Relaxed structures from a DFT study of these cases:
- the reaction O-H* + MoO2Cl2 → O-MoO2Cl* + HCl at a full inhibitor layer of benzotriazole (bound by benzotriazole + OH* → C6H4N3* + H2O; 2.1 per nm²), less one molecule per cell, on amorphous SiO2 with 4.1 OH per nm²
- MoO2Cl2 adsorbed on a full inhibitor layer of benzotriazole (bound by benzotriazole + OH* → C6H4N3* + H2O; 2.1 per nm²), less one molecule per cell, on amorphous SiO2 with 4.1 OH per nm²
- the reaction [C6H4N3]* + MoO2Cl2 → Cl* + [C6H4N3]MoO2Cl at a full inhibitor layer of benzotriazole (bound by benzotriazole + OH* → C6H4N3* + H2O; 2.1 per nm²), less one molecule per cell, on amorphous SiO2 with 4.1 OH per nm²
- the reaction [C6H4N3]* + MoO2Cl2 → Cl* + [C6H4N3]MoO2Cl at a full inhibitor layer of benzotriazole (bound by benzotriazole + OH* → C6H4N3* + H2O; 2.1 per nm²) on amorphous SiO2 with 4.1 OH per nm²
- the reaction O-H* + MoO2Cl2 → O-MoO2Cl* + HCl at a full inhibitor layer of benzotriazole (bound by benzotriazole + OH* → C6H4N3* + H2O; 2.1 per nm²) on amorphous SiO2 with 4.1 OH per nm²
- MoO2Cl2 adsorbed on a full inhibitor layer of benzotriazole (bound by benzotriazole + OH* → C6H4N3* + H2O; 2.1 per nm²) on amorphous SiO2 with 4.1 OH per nm²

They can include metastable forms and reference structures, such as a clean host or a free molecule. Learned potentials proposed many of the starting structures, and made any amorphous part.

A slab (C6ClH14N3O58Si29), relaxed in r2SCAN+rVV10 with the first 34 atoms held:
111
Lattice="12.0481 0 0 -0.1842 12.0409 0 0 0 27.5" pbc="T T F"
H 6.495 8.504 6
H 1.397 2.37 6.221
H 5.891 4.253 6.189
H 11.44 11.547 6.235
O 0.269 11.591 6.618
O 0.771 2.226 6.933
O 8.161 3.645 7.092
H 10.633 4.226 7.212
Si 6.606 3.958 7.436
Si 6.571 8.685 7.449
Si 0.771 0.764 7.654
O 7.192 10.182 7.743
H 2.94 4.14 7.884
Si 9.444 3.98 8.027
O 5.941 2.668 8.148
O 7.549 7.546 8.092
O 5.076 8.57 8.086
O 2.237 0.405 8.21
O 6.488 5.182 8.481
O 9.145 0.083 8.704
O 11.695 0.874 8.784
O 9.067 5.368 8.81
O 3.884 10.753 8.875
O 9.703 2.679 8.951
Si 7.654 6.183 8.968
Si 7.948 10.878 9
Si 3.326 0.06 9.347
Si 10.2 1.178 9.301
Si 4.285 9.267 9.312
O 8.806 9.659 9.647
O 2.968 8.441 9.835
O 6.863 11.426 10.101
O 5.329 9.28 10.562
O 2.308 11.819 10.685
Si 3.006 4.296 9.332
O 3.001 5.892 9.47
O 4.469 1.165 9.658
Si 5.363 2.515 9.669
O 4.375 3.744 9.986
O 1.79 3.608 10.158
O 7.297 6.461 10.517
Si 2.854 7.025 10.579
O 6.521 2.623 10.811
O 10.339 1.1 10.903
Si 9.21 9.48 11.21
O 1.415 6.803 11.304
O 10.699 9.998 11.481
O 11.711 3.289 11.56
O 4.14 7.031 11.581
Si 1.28 3.32 11.671
O 9.015 7.963 11.72
Si 7.105 11.469 11.716
O 9.018 3.166 11.798
Si 10.436 2.364 11.922
Si 7.661 7.104 11.941
Si 4.965 8.406 11.917
Si 7.578 2.427 12.032
Si 2.007 0.295 12.134
O 7.927 0.854 12.07
O 8.198 10.361 12.088
O 1.94 1.927 12.212
O 0.336 11.791 12.361
O 6.405 7.971 12.52
O 1.684 4.577 12.656
O 5.876 11.233 12.739
Si 1.186 6.129 12.764
Si 11.425 10.586 12.799
O 3.955 9.248 12.853
O 7.986 5.96 13.033
O 0.227 9.319 13.343
O 2.768 11.642 13.255
O 10.737 1.813 13.402
O 11.725 6.146 13.389
O 7.068 2.771 13.528
O 1.957 7.178 13.756
Si 3.367 10.297 13.942
O 10.374 11.234 13.866
Si 1.165 8.485 14.367
Si 5.984 11.234 14.399
Si 10.275 0.687 14.462
Si 8.533 5.864 14.533
O 9.015 4.365 14.835
O 6.247 0.706 14.896
O 8.768 1.04 14.857
Si 7.359 1.873 14.89
Si 11.283 6.564 14.916
O 9.704 6.925 14.878
O 2.269 9.534 14.875
O 4.556 10.69 14.933
O 7.193 10.345 14.963
H 7.101 9.386 15.104
O 0.13 7.819 15.439
H 9.719 4.258 15.49
N 7.154 6.286 15.588
N 6.679 7.52 15.766
O 11.413 5.303 15.941
Cl 11.459 0.892 16.109
N 6.401 5.304 16.083
O 7.219 2.708 16.24
H 6.95 3.651 16.183
H 0.233 4.956 16.162
C 5.528 7.328 16.445
C 5.35 5.931 16.635
H 4.714 9.311 16.812
C 4.587 8.247 16.943
C 4.229 5.409 17.301
H 4.111 4.342 17.445
C 3.49 7.721 17.58
C 3.311 6.323 17.756
H 2.733 8.392 17.965
H 2.428 5.979 18.281

A slab (C12Cl2H18MoN6O60Si29), relaxed in r2SCAN+rVV10 with the first 34 atoms held:
128
Lattice="12.0481 0 0 -0.1842 12.0409 0 0 0 27.5" pbc="T T F"
H 6.495 8.504 6
H 1.397 2.37 6.221
H 5.891 4.253 6.189
H 11.44 11.547 6.235
O 0.269 11.591 6.618
O 0.771 2.226 6.933
O 8.161 3.645 7.092
H 10.633 4.226 7.212
Si 6.606 3.958 7.436
Si 6.571 8.685 7.449
Si 0.771 0.764 7.654
O 7.192 10.182 7.743
H 2.94 4.14 7.884
Si 9.444 3.98 8.027
O 5.941 2.668 8.148
O 7.549 7.546 8.092
O 5.076 8.57 8.086
O 2.237 0.405 8.21
O 6.488 5.182 8.481
O 9.145 0.083 8.704
O 11.695 0.874 8.784
O 9.067 5.368 8.81
O 3.884 10.753 8.875
O 9.703 2.679 8.951
Si 7.654 6.183 8.968
Si 7.948 10.878 9
Si 3.326 0.06 9.347
Si 10.2 1.178 9.301
Si 4.285 9.267 9.312
O 8.806 9.659 9.647
O 2.968 8.441 9.835
O 6.863 11.426 10.101
O 5.329 9.28 10.562
O 2.308 11.819 10.685
Si 2.993 4.284 9.334
O 3.037 5.883 9.445
O 4.477 1.154 9.657
Si 5.359 2.511 9.662
O 4.353 3.721 9.995
O 1.765 3.618 10.171
O 7.304 6.463 10.519
Si 2.875 7.012 10.553
O 6.538 2.638 10.772
O 10.311 1.069 10.899
O 1.426 6.768 11.246
Si 9.21 9.5 11.218
O 10.695 10.013 11.519
O 11.719 3.201 11.643
O 4.149 7.027 11.57
Si 1.284 3.289 11.692
O 9.01 7.983 11.728
Si 7.096 11.49 11.715
O 9.028 3.158 11.8
Si 7.664 7.113 11.94
Si 4.969 8.404 11.915
Si 10.412 2.292 11.97
Si 7.568 2.463 12.015
Si 2.016 0.282 12.142
O 7.877 0.881 12.109
O 8.197 10.389 12.092
O 1.999 1.917 12.217
O 0.335 11.812 12.375
O 6.408 7.977 12.523
O 1.699 4.561 12.66
Si 1.196 6.115 12.708
O 5.857 11.24 12.727
Si 11.418 10.615 12.836
O 3.97 9.238 12.864
O 7.981 5.976 13.044
O 11.718 6.137 13.279
O 2.754 11.61 13.274
O 10.605 1.685 13.421
O 0.233 9.353 13.392
O 6.99 2.885 13.467
O 1.957 7.171 13.694
O 10.398 11.237 13.936
Si 3.38 10.275 13.961
Si 1.171 8.455 14.36
Si 5.969 11.321 14.38
Si 8.514 5.904 14.547
Si 10.177 0.654 14.635
O 6.197 0.809 14.835
Si 11.317 6.468 14.833
O 8.72 1.33 14.91
Si 7.261 2.03 14.854
O 8.886 4.388 14.925
O 9.752 6.888 14.865
O 2.303 9.475 14.89
O 4.573 10.715 14.936
O 7.235 10.536 14.983
H 2.929 3.569 15.148
H 7.255 9.567 15.067
N 0.483 2.176 15.197
H 11.956 4.358 15.354
O 0.146 7.72 15.399
H 9.629 4.292 15.536
N 11.721 1.23 15.595
N 7.193 6.462 15.611
O 11.51 5.127 15.741
N 6.912 7.746 15.823
C 1.608 2.039 15.933
C 2.804 2.767 15.866
O 6.931 2.864 16.183
H 6.83 3.838 16.158
N 6.399 5.587 16.229
O 9.742 11.806 16.234
N 0.191 0.466 16.586
C 3.807 2.373 16.717
H 4.778 2.847 16.673
C 5.856 7.714 16.661
C 1.435 0.956 16.829
C 5.522 6.353 16.904
H 5.41 9.793 17.108
C 5.143 8.759 17.273
Mo 10.693 11.039 17.5
C 3.622 1.315 17.638
C 2.45 0.599 17.728
C 4.439 6.002 17.729
Cl 9.449 9.153 17.703
Cl 0.596 9.849 17.738
H 4.176 4.967 17.906
C 4.09 8.396 18.073
H 4.448 1.056 18.289
C 3.735 7.039 18.29
H 2.144 11.84 18.441
H 3.504 9.167 18.558
H 2.882 6.823 18.922
O 10.432 11.879 18.914

A slab (C12Cl2H18MoN6O60Si29), relaxed in r2SCAN+rVV10 with the first 34 atoms held:
128
Lattice="12.0481 0 0 -0.1842 12.0409 0 0 0 27.5" pbc="T T F"
H 6.495 8.504 6
H 1.397 2.37 6.221
H 5.891 4.253 6.189
H 11.44 11.547 6.235
O 0.269 11.591 6.618
O 0.771 2.226 6.933
O 8.161 3.645 7.092
H 10.633 4.226 7.212
Si 6.606 3.958 7.436
Si 6.571 8.685 7.449
Si 0.771 0.764 7.654
O 7.192 10.182 7.743
H 2.94 4.14 7.884
Si 9.444 3.98 8.027
O 5.941 2.668 8.148
O 7.549 7.546 8.092
O 5.076 8.57 8.086
O 2.237 0.405 8.21
O 6.488 5.182 8.481
O 9.145 0.083 8.704
O 11.695 0.874 8.784
O 9.067 5.368 8.81
O 3.884 10.753 8.875
O 9.703 2.679 8.951
Si 7.654 6.183 8.968
Si 7.948 10.878 9
Si 3.326 0.06 9.347
Si 10.2 1.178 9.301
Si 4.285 9.267 9.312
O 8.806 9.659 9.647
O 2.968 8.441 9.835
O 6.863 11.426 10.101
O 5.329 9.28 10.562
O 2.308 11.819 10.685
Si 2.993 4.284 9.335
O 3.036 5.883 9.446
O 4.477 1.154 9.658
Si 5.36 2.511 9.662
O 4.354 3.721 9.995
O 1.766 3.618 10.172
O 7.304 6.463 10.519
Si 2.875 7.012 10.554
O 6.539 2.638 10.773
O 10.311 1.069 10.899
O 1.427 6.769 11.249
Si 9.211 9.5 11.217
O 10.697 10.011 11.515
O 11.719 3.2 11.643
O 4.15 7.027 11.57
Si 1.285 3.289 11.692
O 9.011 7.982 11.728
Si 7.096 11.489 11.715
O 9.03 3.157 11.803
Si 7.664 7.113 11.94
Si 4.97 8.404 11.915
Si 10.414 2.29 11.972
Si 7.569 2.462 12.016
Si 2.016 0.283 12.141
O 7.877 0.88 12.111
O 8.199 10.389 12.091
O 2 1.917 12.217
O 0.335 11.811 12.374
O 6.409 7.977 12.523
O 1.699 4.561 12.661
Si 1.196 6.115 12.71
O 5.858 11.237 12.727
Si 11.42 10.613 12.832
O 3.971 9.237 12.868
O 7.981 5.977 13.044
O 11.717 6.138 13.281
O 2.754 11.61 13.273
O 10.61 1.682 13.422
O 0.235 9.35 13.387
O 6.99 2.885 13.468
O 1.958 7.17 13.698
O 10.397 11.233 13.932
Si 3.379 10.275 13.961
Si 1.171 8.455 14.359
Si 5.97 11.316 14.38
Si 8.51 5.91 14.549
Si 10.177 0.649 14.632
O 6.204 0.804 14.834
Si 11.313 6.473 14.833
O 8.726 1.336 14.911
Si 7.263 2.029 14.854
O 8.878 4.396 14.936
O 9.748 6.895 14.864
O 2.3 9.477 14.891
O 4.57 10.718 14.937
O 7.232 10.522 14.981
H 7.236 9.553 15.08
N 0.5 2.134 15.199
H 2.975 3.481 15.156
H 11.972 4.374 15.367
O 0.145 7.723 15.399
H 9.633 4.301 15.534
N 11.718 1.207 15.603
N 7.185 6.468 15.609
O 11.499 5.13 15.742
N 6.879 7.747 15.819
C 2.825 2.694 15.887
C 1.614 1.991 15.953
O 6.922 2.859 16.183
H 6.83 3.834 16.157
N 6.394 5.578 16.209
O 9.722 11.788 16.224
N 0.163 0.453 16.613
C 5.808 7.694 16.638
H 4.79 2.751 16.716
C 3.809 2.298 16.758
C 1.41 0.928 16.865
C 5.495 6.327 16.872
H 5.309 9.762 17.082
C 5.064 8.723 17.242
Mo 10.649 11.028 17.51
C 3.59 1.264 17.7
C 4.407 5.951 17.68
Cl 9.389 9.154 17.723
C 2.404 0.571 17.787
Cl 0.543 9.828 17.751
H 4.164 4.911 17.852
C 4.006 8.337 18.025
C 3.674 6.972 18.234
H 4.4 1.007 18.372
H 3.396 9.094 18.502
H 2.072 11.832 18.517
H 2.821 6.736 18.858
O 10.383 11.884 18.914
